Relaxed structures from a DFT study of the Si-terminated fluorite CoSi2(111) / 11.4 C atoms per nm² / Si-terminated fluorite CoSi2(111) junction

They can include metastable forms and reference structures, such as a clean host or a free molecule. Learned potentials proposed many of the starting structures, and made any amorphous part.

The stack (C7Co42Si84), relaxed in r2SCAN under constraints:
133
Lattice="6.5102 0 0 -3.2551 9.3966 0 0 0 41" pbc="T T F"
Si 2.17 0 6.5
Si 5.425 1.879 6.5
Si 2.17 3.759 6.5
Si -1.085 5.638 6.5
Si 2.17 7.517 6.5
Co 0 0 7.267
Co 3.255 1.879 7.267
Co 0 3.759 7.267
Co 3.255 5.638 7.267
Co 0 7.517 7.267
Si 4.34 0 8.034
Si 1.085 1.879 8.034
Si 4.34 3.759 8.034
Si 1.085 5.638 8.034
Si -2.17 7.517 8.034
Si 0 0 9.569
Si 3.255 1.879 9.569
Si 0 3.759 9.569
Si 3.255 5.638 9.569
Si 0 7.517 9.569
Co 4.34 0 10.336
Co 1.085 1.879 10.336
Co 4.34 3.759 10.336
Co 1.085 5.638 10.336
Co -2.17 7.517 10.336
Si 2.17 0 11.103
Si 5.425 1.879 11.103
Si 2.17 3.759 11.103
Si -1.085 5.638 11.103
Si 2.17 7.517 11.103
Si 4.335 0.011 12.629
Si 1.083 1.88 12.625
Si 4.338 3.754 12.637
Si 1.086 5.656 12.634
Si -2.173 7.502 12.637
Co 5.441 1.877 13.435
Co 2.144 3.77 13.416
Co -1.077 5.623 13.42
Co 2.167 7.542 13.421
Co -1.102 9.387 13.4
Si 3.246 1.882 14.082
Si 0.011 0.006 14.21
Si -0.009 3.752 14.215
Si 3.251 5.648 14.154
Si -0.01 7.514 14.161
Si 2.167 0.005 15.663
Si 5.523 1.865 15.697
Si 2.131 3.759 15.673
Si -1.102 5.597 15.675
Si 2.168 7.525 15.672
Co 3.308 1.839 16.338
Co 3.279 5.714 16.463
Co -0.011 7.476 16.535
Co 0.057 0.026 16.681
Co -0.045 3.74 16.686
Si 4.372 0.006 16.975
Si 4.253 3.685 17.018
Si -2.145 7.559 17.023
Si 1.026 5.599 17.116
Si 1.22 1.952 17.225
C 3.507 4.72 18.339
C 2.345 5.547 18.37
Si 0.05 8.01 18.705
Si 3.783 1.501 18.793
Si 0.362 0.456 18.997
C 1.936 1.723 19.029
Si -0.43 4.021 19.08
C 4.444 5.143 19.347
C 2.529 6.528 19.412
C 1.464 7.497 19.749
C 3.88 6.388 19.915
Co 2.409 0.065 20.156
Co 5.492 1.966 20.182
Si 1.371 2.174 20.742
Si 1.494 9.241 20.659
Si 4.475 3.899 20.996
Si -1.907 7.631 21.039
Si 1.303 5.79 21.097
Co 0.209 3.914 21.43
Co 0.295 0.185 21.532
Co 3.484 1.948 21.697
Co 0.26 7.682 21.655
Co 3.427 5.735 21.827
Si 2.372 3.811 22.439
Si 2.412 0.153 22.536
Si 5.688 2.005 22.485
Si -0.855 5.767 22.468
Si 2.443 7.715 22.53
Si 0.241 3.894 23.902
Si 0.256 0.155 23.951
Si 3.485 2.014 23.982
Si 0.261 7.662 23.99
Si 3.5 5.777 24.067
Co 5.67 2.028 24.714
Co 2.386 3.887 24.728
Co -0.81 5.764 24.728
Co 2.407 0.128 24.76
Co 2.434 7.687 24.764
Si 4.584 0.156 25.529
Si 1.319 2.011 25.523
Si 4.577 3.894 25.513
Si 1.344 5.789 25.523
Si -1.905 7.642 25.526
Si 2.416 0.136 27.052
Si 5.671 2.015 27.052
Si 2.416 3.894 27.052
Si -0.839 5.774 27.052
Si 2.416 7.653 27.052
Co 4.586 0.136 27.819
Co 1.331 2.015 27.819
Co 4.586 3.894 27.819
Co 1.331 5.774 27.819
Co -1.924 7.653 27.819
Si 0.246 0.136 28.586
Si 3.501 2.015 28.586
Si 0.246 3.894 28.586
Si 3.501 5.774 28.586
Si 0.246 7.653 28.586
Si 4.586 0.136 30.121
Si 1.331 2.015 30.121
Si 4.586 3.894 30.121
Si 1.331 5.774 30.121
Si -1.924 7.653 30.121
Co 0.246 0.136 30.888
Co 3.501 2.015 30.888
Co 0.246 3.894 30.888
Co 3.501 5.774 30.888
Co 0.246 7.653 30.888
Si 2.416 0.136 31.655
Si 5.671 2.015 31.655
Si 2.416 3.894 31.655
Si -0.839 5.774 31.655
Si 2.416 7.653 31.655

The stack (C7Co42Si84), relaxed in r2SCAN under constraints:
133
Lattice="6.5102 0 0 -3.2551 9.3966 0 0 0 41" pbc="T T F"
Si 2.17 0 6.5
Si 5.425 1.879 6.5
Si 2.17 3.759 6.5
Si -1.085 5.638 6.5
Si 2.17 7.517 6.5
Co 0 0 7.267
Co 3.255 1.879 7.267
Co 0 3.759 7.267
Co 3.255 5.638 7.267
Co 0 7.517 7.267
Si 4.34 0 8.034
Si 1.085 1.879 8.034
Si 4.34 3.759 8.034
Si 1.085 5.638 8.034
Si -2.17 7.517 8.034
Si 0 0 9.569
Si 3.255 1.879 9.569
Si 0 3.759 9.569
Si 3.255 5.638 9.569
Si 0 7.517 9.569
Co 4.34 0 10.336
Co 1.085 1.879 10.336
Co 4.34 3.759 10.336
Co 1.085 5.638 10.336
Co -2.17 7.517 10.336
Si 2.17 0 11.103
Si 5.425 1.879 11.103
Si 2.17 3.759 11.103
Si -1.085 5.638 11.103
Si 2.17 7.517 11.103
Si 1.112 1.878 12.637
Si 4.343 3.766 12.623
Si 1.064 5.645 12.626
Si -2.189 7.524 12.633
Si 1.095 9.392 12.639
Co 5.447 1.896 13.384
Co 2.183 3.785 13.408
Co -1.11 5.648 13.415
Co -1.076 9.376 13.436
Co 2.145 7.5 13.452
Si 3.266 1.876 14.11
Si 0.015 3.784 14.148
Si 3.24 9.387 14.138
Si 3.253 5.658 14.209
Si -0.013 7.501 14.212
Si 5.458 1.929 15.605
Si 2.219 3.817 15.631
Si -1.098 5.628 15.634
Si 2.148 7.465 15.728
Si -1.129 9.345 15.696
Co 6.393 0.009 16.436
Co 3.304 1.882 16.437
Co 0.083 3.844 16.506
Co -0.101 7.42 16.641
Co 3.284 5.68 16.703
Si 1.131 1.883 16.956
Si 0.999 9.287 17.044
Si 4.385 3.744 17.053
Si 1.159 5.655 17.308
Si -2.22 7.651 17.377
Co 2.209 3.617 18.123
Co -1.117 5.531 18.122
C 0.143 1.016 18.226
Si 3.983 1.707 18.582
C -2.938 9.019 18.621
C 5.788 1.953 18.997
Si 0.029 3.711 19.035
Si 0.083 7.127 19.032
Si 3.34 5.364 19.07
C 1.13 9.136 19.082
C 2.437 8.629 19.474
C 2.546 2.061 19.603
C 0.014 8.813 19.971
Si 1.742 0.411 20.07
Si 2.132 3.604 20.593
Si -1.029 5.436 20.577
Si 2.298 7.235 20.706
Si 5.557 1.724 20.875
Co 3.33 5.391 21.291
Co 0.137 7.307 21.281
Co 0.076 3.659 21.44
Co 3.294 9.204 21.402
Co 3.338 1.735 21.476
Si -2.066 7.345 22.131
Si 4.408 3.596 22.197
Si 1.157 5.479 22.212
Si 1.126 9.221 22.209
Si 1.128 1.712 22.26
Si 0.051 7.334 23.65
Si 3.296 1.689 23.74
Si 0.048 3.599 23.743
Si 3.322 5.465 23.66
Si 3.305 9.205 23.71
Co -2.105 7.321 24.445
Co 1.116 1.694 24.503
Co 4.383 3.586 24.474
Co 1.156 5.477 24.475
Co 1.124 9.195 24.481
Si 5.455 1.691 25.243
Si 2.219 3.581 25.245
Si -1.021 5.457 25.242
Si 2.243 7.339 25.244
Si -1.043 9.202 25.241
Si 1.139 1.704 26.781
Si 4.394 3.583 26.781
Si 1.139 5.462 26.781
Si -2.116 7.342 26.781
Si 1.139 9.221 26.781
Co 5.479 1.704 27.548
Co 2.224 3.583 27.548
Co -1.031 5.462 27.548
Co 2.224 7.342 27.548
Co -1.031 9.221 27.548
Si 3.309 1.704 28.315
Si 0.054 3.583 28.315
Si 3.309 5.462 28.315
Si 0.054 7.342 28.315
Si 3.309 9.221 28.315
Si 5.479 1.704 29.85
Si 2.224 3.583 29.85
Si -1.031 5.462 29.85
Si 2.224 7.342 29.85
Si -1.031 9.221 29.85
Co 3.309 1.704 30.617
Co 0.054 3.583 30.617
Co 3.309 5.462 30.617
Co 0.054 7.342 30.617
Co 3.309 9.221 30.617
Si 1.139 1.704 31.384
Si 4.394 3.583 31.384
Si 1.139 5.462 31.384
Si -2.116 7.342 31.384
Si 1.139 9.221 31.384

The stack (C7Co43Si86), relaxed in r2SCAN under constraints:
136
Lattice="6.5102 0 0 -3.2551 9.3966 0 0 0 41" pbc="T T F"
Si 2.17 0 6.5
Si 5.425 1.879 6.5
Si 2.17 3.759 6.5
Si -1.085 5.638 6.5
Si 2.17 7.517 6.5
Co 0 0 7.267
Co 3.255 1.879 7.267
Co 0 3.759 7.267
Co 3.255 5.638 7.267
Co 0 7.517 7.267
Si 4.34 0 8.034
Si 1.085 1.879 8.034
Si 4.34 3.759 8.034
Si 1.085 5.638 8.034
Si -2.17 7.517 8.034
Si 0 0 9.569
Si 3.255 1.879 9.569
Si 0 3.759 9.569
Si 3.255 5.638 9.569
Si 0 7.517 9.569
Co 4.34 0 10.336
Co 1.085 1.879 10.336
Co 4.34 3.759 10.336
Co 1.085 5.638 10.336
Co -2.17 7.517 10.336
Si 2.17 0 11.103
Si 5.425 1.879 11.103
Si 2.17 3.759 11.103
Si -1.085 5.638 11.103
Si 2.17 7.517 11.103
Si 4.351 0.012 12.642
Si 1.087 1.887 12.639
Si 4.344 3.773 12.633
Si 1.08 5.626 12.639
Si -2.179 7.518 12.637
Co 2.164 0.001 13.394
Co 5.434 1.919 13.427
Co 2.192 3.751 13.41
Co -1.099 5.647 13.412
Co 2.16 7.5 13.408
Si 6.495 0 14.136
Si 3.259 1.857 14.175
Si 0.03 3.8 14.21
Si 3.244 5.635 14.217
Si -0.006 7.527 14.181
Si -1.109 5.658 15.646
Si 5.424 1.914 15.669
Si 2.227 3.718 15.655
Si 2.141 7.513 15.668
Si -1.094 9.369 15.652
Co 6.481 0.045 16.461
Co 3.255 1.802 16.549
Co -0.076 7.538 16.503
Co 0.18 4.008 16.567
Co 3.228 5.551 16.6
Si 1.091 1.874 17.036
Si 4.384 3.63 17.16
Si -2.291 7.53 17.185
Si 1.044 9.312 17.212
Si 1.279 6.07 17.604
Co -1.038 5.805 17.973
C 0.57 2.979 18.397
C -0.765 3.529 18.433
Si 3.215 9.23 18.706
Si 2.896 1.532 18.928
Co 0.52 7.72 19.056
Co 3.28 6.705 19.156
C 1.338 3.546 19.48
C -0.819 4.473 19.487
C 1.403 0.506 19.732
C 2.728 3.21 19.802
Si 4.603 0.341 19.95
Si -1.502 8.024 20.012
Si 3.964 4.709 20.061
C 0.496 4.478 20.163
Si 1.416 6.219 20.327
Si 0.583 0.817 21.506
Si 3.575 6.517 21.603
Si 0.419 8.165 21.573
Si 3.298 2.72 21.684
Si 0.366 4.484 22.038
Co 4.719 0.785 22.154
Co 4.553 4.571 22.39
Co -1.73 8.251 22.368
Co 1.487 6.433 22.565
Co 1.32 2.582 22.831
Si 5.588 2.658 23.042
Si 2.611 8.354 23.147
Si 2.617 0.708 23.167
Si -0.734 6.389 23.202
Si 2.509 4.522 23.31
Si 4.816 0.759 24.595
Si 4.797 4.536 24.719
Si -1.683 8.292 24.712
Si 1.588 6.423 24.832
Si 1.682 2.657 24.972
Co -0.547 2.622 25.328
Co 2.713 0.741 25.489
Co -0.607 6.399 25.487
Co 2.662 8.342 25.463
Co 2.691 4.545 25.575
Si 0.51 0.767 26.269
Si 3.83 2.631 26.266
Si 0.472 4.526 26.271
Si 3.749 6.457 26.269
Si 0.499 8.267 26.266
Si 2.678 0.777 27.798
Si -0.577 2.656 27.798
Si 2.678 4.536 27.798
Si -0.577 6.415 27.798
Si 2.678 8.294 27.798
Co 0.508 0.777 28.565
Co 3.763 2.656 28.565
Co 0.508 4.536 28.565
Co 3.763 6.415 28.565
Co 0.508 8.294 28.565
Si 4.848 0.777 29.332
Si 1.593 2.656 29.332
Si 4.848 4.536 29.332
Si 1.593 6.415 29.332
Si -1.662 8.294 29.332
Si 0.508 0.777 30.867
Si 3.763 2.656 30.867
Si 0.508 4.536 30.867
Si 3.763 6.415 30.867
Si 0.508 8.294 30.867
Co 4.848 0.777 31.634
Co 1.593 2.656 31.634
Co 4.848 4.536 31.634
Co 1.593 6.415 31.634
Co -1.662 8.294 31.634
Si 2.678 0.777 32.401
Si -0.577 2.656 32.401
Si 2.678 4.536 32.401
Si -0.577 6.415 32.401
Si 2.678 8.294 32.401

The stack (C7Co41Si82), relaxed in r2SCAN under constraints:
130
Lattice="6.5102 0 0 -3.2551 9.3966 0 0 0 41" pbc="T T F"
Si 2.17 0 6.5
Si 5.425 1.879 6.5
Si 2.17 3.759 6.5
Si -1.085 5.638 6.5
Si 2.17 7.517 6.5
Co 0 0 7.267
Co 3.255 1.879 7.267
Co 0 3.759 7.267
Co 3.255 5.638 7.267
Co 0 7.517 7.267
Si 4.34 0 8.034
Si 1.085 1.879 8.034
Si 4.34 3.759 8.034
Si 1.085 5.638 8.034
Si -2.17 7.517 8.034
Si 0 0 9.569
Si 3.255 1.879 9.569
Si 0 3.759 9.569
Si 3.255 5.638 9.569
Si 0 7.517 9.569
Co 4.34 0 10.336
Co 1.085 1.879 10.336
Co 4.34 3.759 10.336
Co 1.085 5.638 10.336
Co -2.17 7.517 10.336
Si 2.17 0 11.103
Si 5.425 1.879 11.103
Si 2.17 3.759 11.103
Si -1.085 5.638 11.103
Si 2.17 7.517 11.103
Si 4.346 0.008 12.627
Si 1.07 1.868 12.634
Si 4.352 3.789 12.639
Si 1.084 5.618 12.624
Si -2.169 7.519 12.619
Co 2.171 0.005 13.397
Co 5.416 1.907 13.428
Co 2.163 3.722 13.41
Co 2.162 7.513 13.393
Co -1.056 5.687 13.469
Si 3.238 5.626 14.137
Si 6.495 0.008 14.156
Si 3.269 1.858 14.216
Si -0.015 3.767 14.219
Si 0.033 7.551 14.236
Si 2.167 3.675 15.631
Si 2.261 7.449 15.632
Si -1.106 9.394 15.622
Si 5.427 1.836 15.701
Si -1.2 5.638 15.676
Co 3.158 5.473 16.432
Co -3.207 9.326 16.463
Co 3.269 1.718 16.621
Co 0.009 3.763 16.616
Si 1.057 1.866 17.066
Si 4.345 3.704 17.188
Si 1.116 6.087 17.455
Co -1.045 5.767 17.914
Co 2.183 3.722 18.039
C 2.689 8.405 18.15
C 3.626 0.183 18.266
C -2.445 8.823 18.336
C 5.059 0.172 18.426
Si -0.755 7.975 18.611
C 2.145 7.148 18.666
Si 3.312 5.638 18.832
Si 0.043 4.104 18.905
Si 2.727 1.738 19.002
C 0.768 0.644 19.169
C 5.857 1.078 19.245
Si -1.221 5.89 20.317
Si 2.061 3.971 20.39
Si 5.216 2.218 20.527
Si 1.901 7.616 20.504
Si 1.926 0.265 20.769
Co 6.248 0.211 21.125
Co -0.147 4.013 21.119
Co -0.275 7.787 21.103
Co 3.086 2.102 21.203
Co 3.139 5.793 21.182
Si 0.907 5.875 21.934
Si 4.155 0.207 22.001
Si 0.879 2.158 22.007
Si 4.188 3.994 21.996
Si -2.421 7.709 21.958
Si 6.306 0.23 23.477
Si 3.064 2.125 23.526
Si -0.184 4.012 23.485
Si 3.071 5.857 23.498
Si -0.207 7.745 23.458
Co 0.896 5.886 24.227
Co -2.373 7.757 24.24
Co 4.139 0.225 24.253
Co 0.879 2.116 24.252
Co 4.162 3.992 24.264
Si 1.968 0.233 25.018
Si 5.226 2.107 25.025
Si 1.973 4 25.021
Si -1.274 5.882 25.018
Si 1.972 7.751 25.017
Si 4.145 0.242 26.555
Si 0.89 2.121 26.555
Si 4.145 4.001 26.555
Si 0.89 5.88 26.555
Si -2.365 7.759 26.555
Co 1.975 0.242 27.322
Co 5.23 2.121 27.322
Co 1.975 4.001 27.322
Co -1.28 5.88 27.322
Co 1.975 7.759 27.322
Si 6.316 0.242 28.09
Si 3.06 2.121 28.09
Si -0.195 4.001 28.09
Si 3.06 5.88 28.09
Si -0.195 7.759 28.09
Si 1.975 0.242 29.624
Si 5.23 2.121 29.624
Si 1.975 4.001 29.624
Si -1.28 5.88 29.624
Si 1.975 7.759 29.624
Co 6.316 0.242 30.391
Co 3.06 2.121 30.391
Co -0.195 4.001 30.391
Co 3.06 5.88 30.391
Co -0.195 7.759 30.391
Si 4.145 0.242 31.159
Si 0.89 2.121 31.159
Si 4.145 4.001 31.159
Si 0.89 5.88 31.159
Si -2.365 7.759 31.159

The stack (C7Co41Si82), relaxed in r2SCAN under constraints:
130
Lattice="6.5102 0 0 -3.2551 9.3966 0 0 0 41" pbc="T T F"
Si 2.17 0 6.5
Si 5.425 1.879 6.5
Si 2.17 3.759 6.5
Si -1.085 5.638 6.5
Si 2.17 7.517 6.5
Co 0 0 7.267
Co 3.255 1.879 7.267
Co 0 3.759 7.267
Co 3.255 5.638 7.267
Co 0 7.517 7.267
Si 4.34 0 8.034
Si 1.085 1.879 8.034
Si 4.34 3.759 8.034
Si 1.085 5.638 8.034
Si -2.17 7.517 8.034
Si 0 0 9.569
Si 3.255 1.879 9.569
Si 0 3.759 9.569
Si 3.255 5.638 9.569
Si 0 7.517 9.569
Co 4.34 0 10.336
Co 1.085 1.879 10.336
Co 4.34 3.759 10.336
Co 1.085 5.638 10.336
Co -2.17 7.517 10.336
Si 2.17 0 11.103
Si 5.425 1.879 11.103
Si 2.17 3.759 11.103
Si -1.085 5.638 11.103
Si 2.17 7.517 11.103
Si 1.084 1.862 12.63
Si 4.361 3.753 12.627
Si 1.092 5.669 12.627
Si -2.176 7.527 12.633
Si 1.074 9.381 12.64
Co 5.431 1.847 13.437
Co 2.174 3.778 13.356
Co -1.07 5.657 13.398
Co 2.178 7.535 13.463
Co -1.108 9.38 13.465
Si 3.243 1.88 14.098
Si -0.003 3.748 14.117
Si 3.265 5.655 14.152
Si 0.016 7.543 14.218
Si 3.248 9.389 14.267
Si 2.173 3.793 15.538
Si -1.061 5.67 15.588
Si 5.374 1.814 15.697
Si 2.207 7.531 15.744
Si -1.109 9.363 15.759
Co 3.133 1.913 16.404
Co 0.011 3.763 16.449
Co 3.32 5.596 16.531
Co 0.033 7.539 16.637
Co 3.183 9.382 16.741
Si 1.125 5.616 17.033
Si 0.987 1.841 17.084
Si 4.414 3.691 17.113
Si -2.122 7.554 17.313
Si 4.235 0.132 17.433
Co 2.102 3.652 17.94
Co -1.055 5.572 17.944
C 3.571 2.454 18.206
Si 0.015 3.728 18.795
Si 3.166 5.587 18.787
Si 0.309 7.22 18.847
C -2.524 8.621 18.796
C 3.951 1.365 19.004
C 2.122 7.041 19.482
C 2.803 8.313 19.543
Si 5.353 1.668 20.2
Si -1.185 9.177 20.173
Si 2.108 3.682 20.253
Si -1.16 5.487 20.267
C 2.522 9.263 20.644
Co 3.149 1.697 20.874
Co -0.116 3.448 20.983
Co 3.126 5.68 21.018
Co 0 7.323 21.001
C -2.769 9.228 21.504
Si 4.211 3.645 21.733
Si 0.981 5.394 21.827
Si 0.941 9.219 21.773
Si 1.144 1.711 21.851
Si -2.076 7.368 21.885
Si 3.287 1.726 23.255
Si 0.018 3.587 23.342
Si 3.267 5.514 23.341
Si 0.064 7.358 23.339
Si -3.151 9.241 23.454
Co 4.348 3.599 24.019
Co 1.18 9.263 24.018
Co 1.154 1.749 24.115
Co 1.106 5.473 24.094
Co -2.083 7.35 24.131
Si 5.466 1.754 24.862
Si 2.216 3.62 24.873
Si -1.057 5.446 24.867
Si 2.217 7.353 24.864
Si -0.99 9.258 24.859
Si 1.133 1.731 26.397
Si 4.388 3.61 26.397
Si 1.133 5.49 26.397
Si -2.122 7.369 26.397
Si 1.133 9.248 26.397
Co 5.473 1.731 27.164
Co 2.218 3.61 27.164
Co -1.037 5.49 27.164
Co 2.218 7.369 27.164
Co -1.037 9.248 27.164
Si 3.303 1.731 27.931
Si 0.048 3.61 27.931
Si 3.303 5.49 27.931
Si 0.048 7.369 27.931
Si 3.303 9.248 27.931
Si 5.473 1.731 29.466
Si 2.218 3.61 29.466
Si -1.037 5.49 29.466
Si 2.218 7.369 29.466
Si -1.037 9.248 29.466
Co 3.303 1.731 30.233
Co 0.048 3.61 30.233
Co 3.303 5.49 30.233
Co 0.048 7.369 30.233
Co 3.303 9.248 30.233
Si 1.133 1.731 31
Si 4.388 3.61 31
Si 1.133 5.49 31
Si -2.122 7.369 31
Si 1.133 9.248 31

The stack (C7Co44Si88), relaxed in r2SCAN under constraints:
139
Lattice="6.5102 0 0 -3.2551 9.3966 0 0 0 41" pbc="T T F"
Si 2.17 0 6.5
Si 5.425 1.879 6.5
Si 2.17 3.759 6.5
Si -1.085 5.638 6.5
Si 2.17 7.517 6.5
Co 0 0 7.267
Co 3.255 1.879 7.267
Co 0 3.759 7.267
Co 3.255 5.638 7.267
Co 0 7.517 7.267
Si 4.34 0 8.034
Si 1.085 1.879 8.034
Si 4.34 3.759 8.034
Si 1.085 5.638 8.034
Si -2.17 7.517 8.034
Si 0 0 9.569
Si 3.255 1.879 9.569
Si 0 3.759 9.569
Si 3.255 5.638 9.569
Si 0 7.517 9.569
Co 4.34 0 10.336
Co 1.085 1.879 10.336
Co 4.34 3.759 10.336
Co 1.085 5.638 10.336
Co -2.17 7.517 10.336
Si 2.17 0 11.103
Si 5.425 1.879 11.103
Si 2.17 3.759 11.103
Si -1.085 5.638 11.103
Si 2.17 7.517 11.103
Si 1.091 1.886 12.646
Si 4.346 3.757 12.639
Si 1.095 5.641 12.637
Si -2.178 7.529 12.637
Si 1.083 9.395 12.644
Co 2.169 0.009 13.419
Co 5.426 1.87 13.406
Co 2.188 3.766 13.413
Co -1.081 5.645 13.374
Co 2.163 7.515 13.422
Si 0.007 3.755 14.129
Si 3.258 1.876 14.182
Si 3.254 5.654 14.195
Si -0.002 7.534 14.172
Si 3.252 9.391 14.184
Si -1.102 5.695 15.59
Si 2.164 0.004 15.715
Si 5.424 1.864 15.693
Si 2.185 3.779 15.699
Si 2.132 7.521 15.718
Co -0.01 3.798 16.381
Co 3.265 1.884 16.528
Co 3.263 5.685 16.52
Co -0.058 7.53 16.517
Co 3.253 9.376 16.515
Si 1.048 1.953 17.102
Si 4.359 3.759 17.071
Si 1.135 5.589 17.179
Si 1.078 9.394 17.301
Si -2.238 7.55 17.444
Co -1.037 5.589 17.908
Si -0.052 0.212 18.733
Si 3.041 1.592 18.79
Si -0.01 7.56 18.756
C 1.071 1.683 19.065
Si 4.764 4.463 19.682
Co 1.129 9.284 19.66
Co -1.931 6.915 19.8
C 3.381 3.11 19.904
C 0.873 2.815 19.96
C 2.04 3.506 20.328
C -0.304 3.412 20.636
Si 2.834 8.111 20.612
Si 4.57 2.025 21.014
Si -0.322 8.056 21.123
C 1.758 4.528 21.277
Si 3.271 5.824 21.389
C 0.303 4.459 21.584
Co 4.998 0.089 22.141
Si -0.493 5.73 22.736
Si 2.67 0.167 22.926
Si -0.431 1.957 23.038
Si 2.789 3.88 23.028
Si 2.716 7.569 23.014
Co 3.868 2.007 23.45
Co 0.508 7.62 23.49
Co 0.55 0.071 23.634
Co 0.618 3.825 23.587
Co 3.899 5.729 23.575
Si 4.849 0.089 24.445
Si 1.7 1.969 24.385
Si 4.969 3.872 24.389
Si 1.628 5.757 24.383
Si -1.59 7.621 24.42
Si 0.585 0.099 25.92
Si 3.844 2.003 25.87
Si 0.591 3.864 25.914
Si 3.842 5.744 25.907
Si 0.558 7.611 25.881
Co 1.662 5.753 26.648
Co 4.907 0.106 26.654
Co 1.684 1.986 26.651
Co 4.929 3.858 26.654
Co -1.591 7.621 26.681
Si 2.748 0.105 27.437
Si -0.496 1.98 27.427
Si 2.754 3.875 27.433
Si -0.507 5.737 27.433
Si 2.743 7.624 27.432
Si 4.918 0.11 28.966
Si 1.662 1.989 28.966
Si 4.918 3.869 28.966
Si 1.662 5.748 28.966
Si -1.593 7.627 28.966
Co 2.747 0.11 29.733
Co -0.508 1.989 29.733
Co 2.747 3.869 29.733
Co -0.508 5.748 29.733
Co 2.747 7.627 29.733
Si 0.577 0.11 30.5
Si 3.833 1.989 30.5
Si 0.577 3.869 30.5
Si 3.833 5.748 30.5
Si 0.577 7.627 30.5
Si 2.747 0.11 32.035
Si -0.508 1.989 32.035
Si 2.747 3.869 32.035
Si -0.508 5.748 32.035
Si 2.747 7.627 32.035
Co 0.577 0.11 32.802
Co 3.833 1.989 32.802
Co 0.577 3.869 32.802
Co 3.833 5.748 32.802
Co 0.577 7.627 32.802
Si 4.918 0.11 33.569
Si 1.662 1.989 33.569
Si 4.918 3.869 33.569
Si 1.662 5.748 33.569
Si -1.593 7.627 33.569

The stack (C7Co40Si80), relaxed in r2SCAN under constraints:
127
Lattice="6.5102 0 0 -3.2551 9.3966 0 0 0 41" pbc="T T F"
Si 2.17 0 6.5
Si 5.425 1.879 6.5
Si 2.17 3.759 6.5
Si -1.085 5.638 6.5
Si 2.17 7.517 6.5
Co 0 0 7.267
Co 3.255 1.879 7.267
Co 0 3.759 7.267
Co 3.255 5.638 7.267
Co 0 7.517 7.267
Si 4.34 0 8.034
Si 1.085 1.879 8.034
Si 4.34 3.759 8.034
Si 1.085 5.638 8.034
Si -2.17 7.517 8.034
Si 0 0 9.569
Si 3.255 1.879 9.569
Si 0 3.759 9.569
Si 3.255 5.638 9.569
Si 0 7.517 9.569
Co 4.34 0 10.336
Co 1.085 1.879 10.336
Co 4.34 3.759 10.336
Co 1.085 5.638 10.336
Co -2.17 7.517 10.336
Si 2.17 0 11.103
Si 5.425 1.879 11.103
Si 2.17 3.759 11.103
Si -1.085 5.638 11.103
Si 2.17 7.517 11.103
Si 4.306 0.009 12.617
Si 1.071 1.886 12.619
Si 4.358 3.739 12.631
Si 1.114 5.628 12.632
Si -2.162 7.533 12.615
Co 2.201 3.731 13.431
Co -1.074 5.64 13.373
Co 2.177 7.534 13.409
Co 2.145 0.03 13.473
Co 5.412 1.854 13.474
Si 0.001 3.771 14.135
Si 3.281 5.653 14.147
Si -0.006 7.528 14.132
Si 3.24 9.391 14.135
Si 3.256 1.864 14.266
Si 2.209 3.84 15.626
Si -1.041 5.685 15.605
Si 2.142 7.467 15.631
Si 2.055 0.044 15.74
Si 5.406 1.908 15.711
Co 0.031 3.774 16.429
Co 3.305 5.715 16.479
Co -0.033 7.612 16.469
Co 3.353 1.685 16.838
Si 1.011 1.872 17.119
Si 1.571 9.286 17.109
Si 4.419 3.82 17.192
Si 1.137 5.609 17.217
Si -2.378 7.655 17.349
Co 2.234 3.688 17.901
Co -1.014 5.765 17.956
C 3.101 9.028 18.464
C 3.657 2.555 18.55
Si 0.098 7.688 18.598
C 0.589 0.957 18.696
Si 2.48 0.895 19.174
Si 5.217 3.119 19.507
Si 1.743 4.792 19.826
C 2.501 8.678 19.847
C -0.103 1.65 19.871
C 1.344 7.811 19.931
Si -1.595 6.596 19.963
Co 2.988 2.86 20.302
Co -0.418 4.813 20.557
Co 2.784 6.719 20.601
Co -0.452 8.554 20.566
C 5.749 0.585 20.68
Si 0.802 2.895 21.117
Si 3.908 0.96 21.341
Si 3.893 4.766 21.298
Si 0.614 6.636 21.378
Si -2.502 8.499 21.359
Si 2.865 2.823 22.728
Si 6.083 0.878 22.829
Si -0.417 4.692 22.829
Si 2.841 6.563 22.879
Si -0.394 8.472 22.887
Co 0.663 2.751 23.412
Co 3.932 0.973 23.579
Co 3.921 4.672 23.561
Co 0.685 6.575 23.599
Co -2.59 8.441 23.579
Si 5.035 2.827 24.349
Si 1.734 4.64 24.331
Si 1.757 0.94 24.355
Si -1.499 6.557 24.354
Si 1.752 8.468 24.369
Si 3.927 0.926 25.879
Si 0.671 2.805 25.879
Si 3.927 4.685 25.879
Si 0.671 6.564 25.879
Si -2.584 8.443 25.879
Co 1.756 0.926 26.646
Co 5.012 2.805 26.646
Co 1.756 4.685 26.646
Co -1.499 6.564 26.646
Co 1.756 8.443 26.646
Si 6.097 0.926 27.413
Si 2.841 2.805 27.413
Si -0.414 4.685 27.413
Si 2.841 6.564 27.413
Si -0.414 8.443 27.413
Si 1.756 0.926 28.948
Si 5.012 2.805 28.948
Si 1.756 4.685 28.948
Si -1.499 6.564 28.948
Si 1.756 8.443 28.948
Co 6.097 0.926 29.715
Co 2.841 2.805 29.715
Co -0.414 4.685 29.715
Co 2.841 6.564 29.715
Co -0.414 8.443 29.715
Si 3.927 0.926 30.482
Si 0.671 2.805 30.482
Si 3.927 4.685 30.482
Si 0.671 6.564 30.482
Si -2.584 8.443 30.482
